Relaxed structures: Y2Mn3FeSi4

In Y2Mn3FeSi4, one Fe atom in 4 was replaced by Co or Ni. All runs used one cell of 40 atoms, in which the atoms and the lattice relaxed.

Y2Mn3FeSi4 (P-4m2), spin-polarized, relaxed in r2SCAN:
{"group": "P-4m2", "cell": {"a": 3.863, "c": 10.478}, "sites": [["Fe", "1d", 0, 0, 0.5], ["Mn", "1a", 0, 0, 0], ["Mn", "1b", 0.5, 0.5, 0], ["Mn", "1c", 0.5, 0.5, 0.5], ["Si", "2g", 0, 0.5, 0.6329], ["Si", "2g", 0, 0.5, 0.8666], ["Y", "2g", 0, 0.5, 0.2498]]}

Y2Mn3FeSi4 (P-4m2), spin-polarized, relaxed in HSE06 (doubtful):
{"group": "P-4m2", "cell": {"a": 4.0, "c": 10.818}, "sites": [["Fe", "1d", 0, 0, 0.5], ["Mn", "1a", 0, 0, 0], ["Mn", "1b", 0.5, 0.5, 0], ["Mn", "1c", 0.5, 0.5, 0.5], ["Si", "2g", 0, 0.5, 0.6363], ["Si", "2g", 0, 0.5, 0.8539], ["Y", "2g", 0, 0.5, 0.2529]]}

Co substituting for Fe in Y2Mn3FeSi4 (P-4m2), 1 in 4, spin-polarized, relaxed in r2SCAN (doubtful):
{"group": "I-4m2", "cell": {"a": 7.745, "c": 20.817}, "sites": [["Co", "2a", 0, 0, 0], ["Fe", "2b", 0, 0, 0.5], ["Fe", "4f", 0, 0.5, 0.5002], ["Mn", "2c", 0, 0.5, 0.25], ["Mn", "2d", 0, 0.5, 0.75], ["Mn", "4e", 0, 0, 0.2496], ["Mn", "8g", 0.2444, 0.2444, 0.5], ["Mn", "8h", 0.2499, 0.2501, 0.25], ["Si", "8i", 0, 0.2477, 0.0632], ["Si", "8i", 0, 0.249, 0.1831], ["Si", "8i", 0, 0.2496, 0.6836], ["Si", "8i", 0, 0.2518, 0.5671], ["Y", "8i", 0, 0.2491, 0.8764], ["Y", "8i", 0, 0.2507, 0.3752]]}

Co substituting for Fe in Y2Mn3FeSi4 (P-4m2), 1 in 4, spin-polarized, relaxed in PBEsol:
{"group": "I-4m2", "cell": {"a": 7.683, "c": 20.29}, "sites": [["Co", "2a", 0, 0, 0], ["Fe", "2b", 0, 0, 0.5], ["Fe", "4f", 0, 0.5, 0.5005], ["Mn", "2c", 0, 0.5, 0.25], ["Mn", "2d", 0, 0.5, 0.75], ["Mn", "4e", 0, 0, 0.2498], ["Mn", "8g", 0.2476, 0.2476, 0.5], ["Mn", "8h", 0.2497, 0.2503, 0.25], ["Si", "8i", 0, 0.2495, 0.0619], ["Si", "8i", 0, 0.2496, 0.1843], ["Si", "8i", 0, 0.2497, 0.6848], ["Si", "8i", 0, 0.2504, 0.5637], ["Y", "8i", 0, 0.2497, 0.8764], ["Y", "8i", 0, 0.2503, 0.3761]]}

Ni substituting for Fe in Y2Mn3FeSi4 (P-4m2), 1 in 4, spin-polarized, relaxed in r2SCAN:
{"group": "I-4m2", "cell": {"a": 7.762, "c": 20.784}, "sites": [["Fe", "2b", 0, 0, 0.5], ["Fe", "4f", 0, 0.5, 0.5002], ["Mn", "2c", 0, 0.5, 0.25], ["Mn", "2d", 0, 0.5, 0.75], ["Mn", "4e", 0, 0, 0.2497], ["Mn", "8g", 0.2451, 0.2451, 0.5], ["Mn", "8h", 0.2497, 0.2503, 0.25], ["Ni", "2a", 0, 0, 0], ["Si", "8i", 0, 0.2492, 0.1828], ["Si", "8i", 0, 0.2499, 0.0635], ["Si", "8i", 0, 0.2503, 0.6837], ["Si", "8i", 0, 0.253, 0.567], ["Y", "8i", 0, 0.2497, 0.8763], ["Y", "8i", 0, 0.2504, 0.3754]]}

Ni substituting for Fe in Y2Mn3FeSi4 (P-4m2), 1 in 4, spin-polarized, relaxed in PBEsol:
{"group": "I-4m2", "cell": {"a": 7.681, "c": 20.318}, "sites": [["Fe", "2b", 0, 0, 0.5], ["Fe", "4f", 0, 0.5, 0.5007], ["Mn", "2c", 0, 0.5, 0.25], ["Mn", "2d", 0, 0.5, 0.75], ["Mn", "4e", 0, 0, 0.2498], ["Mn", "8g", 0.2482, 0.2482, 0.5], ["Mn", "8h", 0.2497, 0.2503, 0.25], ["Ni", "2a", 0, 0, 0], ["Si", "8i", 0, 0.2495, 0.1844], ["Si", "8i", 0, 0.2498, 0.6848], ["Si", "8i", 0, 0.2505, 0.5636], ["Si", "8i", 0, 0.2525, 0.0627], ["Y", "8i", 0, 0.2498, 0.3758], ["Y", "8i", 0, 0.2499, 0.8762]]}

Ni substituting for Fe in Y2Mn3FeSi4 (P-4m2), 1 in 4, spin-polarized, relaxed in HSE06 (doubtful):
{"group": "I-4m2", "cell": {"a": 8.006, "c": 21.467}, "sites": [["Fe", "2b", 0, 0, 0.5], ["Fe", "4f", 0, 0.5, 0.0001], ["Mn", "2c", 0, 0.5, 0.25], ["Mn", "2d", 0, 0.5, 0.75], ["Mn", "4e", 0, 0, 0.2494], ["Mn", "8g", 0.2458, 0.2458, 0.5], ["Mn", "8h", 0.2495, 0.2505, 0.25], ["Ni", "2a", 0, 0, 0], ["Si", "8i", 0, 0.2432, 0.0651], ["Si", "8i", 0, 0.2488, 0.1756], ["Si", "8i", 0, 0.2493, 0.5685], ["Si", "8i", 0, 0.2504, 0.6776], ["Y", "8i", 0, 0.2506, 0.8775], ["Y", "8i", 0, 0.2512, 0.3766]]}
